Crystal record: CuIrSiS4 (Imma)

CuIrSiS4 was derived from CuIrGeS4 (Imma; itself a constructed crystal) by replacing Ge by Si.

Structure relaxed by r2SCAN in a DFT program. Also run on that structure: the hybrid HSE06. Relaxed separately: PBEsol.

Computing times, on virtual CPUs of a shared AMD EPYC server
Method | k-points | One run
r2SCAN | 5×5×5 | 82 s on 1 CPU
PBEsol | 5×5×5 | 43 s on 1 CPU
r2SCAN+D3(BJ) | 5×5×5 | 48 s on 1 CPU
HSE06 | 3×3×3 | 72 s on 1 CPU
DD-RSH-CAM | 3×3×3 | 86 s on 1 CPU
One run is the wall time to compute the 14-atom cell from scratch, at fixed geometry with those k-points, plus any analysis of its bands, orbitals and charges, which differs between methods. One run of DD-RSH-CAM leaves out the run for its permittivity.

Spin-orbit coupling is left out of the properties listed below, though the crystal holds Ir. The formation energy's elemental references include the S8 molecule. For the thermal conductivity, force constants were fitted to randomly displaced supercells, with k-meshes of their own, for the phonons' Boltzmann equation with three-phonon, four-phonon and isotope scattering. The crystal is perfect, ordered and at its 0 K volume, and conduction and scattering by electrons are left out. With r2SCAN or PBEsol, half of about 90 measured crystals came within a fifth and nine in ten within a factor of 2, not counting the softest and most anharmonic, for which no value is given. A learned potential lacks long-range dipole forces, and is typically 10 to 25% from DFT.

The crystal is orthorhombic, Imma (No. 74), with a = 6.838 Å, b = 7.052 Å, c = 9.651 Å. Its sites are S 8h (0, 0.520, 0.244), 8i (0.228, 3/4, 0.014); Cu 4e (0, 1/4, 0.379); Si 4d (1/4, 1/4, 3/4); Ir 4a (0, 0, 0).

Band gap (eV): r2SCAN gives 1.40, HSE06 gives 2.05, PBEsol gives 1.15
Formation energy (eV/atom): r2SCAN gives −0.672, PBEsol gives −0.641
Volume per atom (Å³): r2SCAN gives 16.62, PBEsol gives 16.29
Mean lattice thermal conductivity at 300 K (W/(m K)): r2SCAN gives 17.0

In r2SCAN the gap is nearly direct; the valence edge is mainly S p and Cu d. The machine-learned potential PET-OMat-S disagrees on the mean lattice thermal conductivity at 300 K, giving 10.4 W/(m K).

At 0 K, r2SCAN finds no imaginary vibration at the zone centre.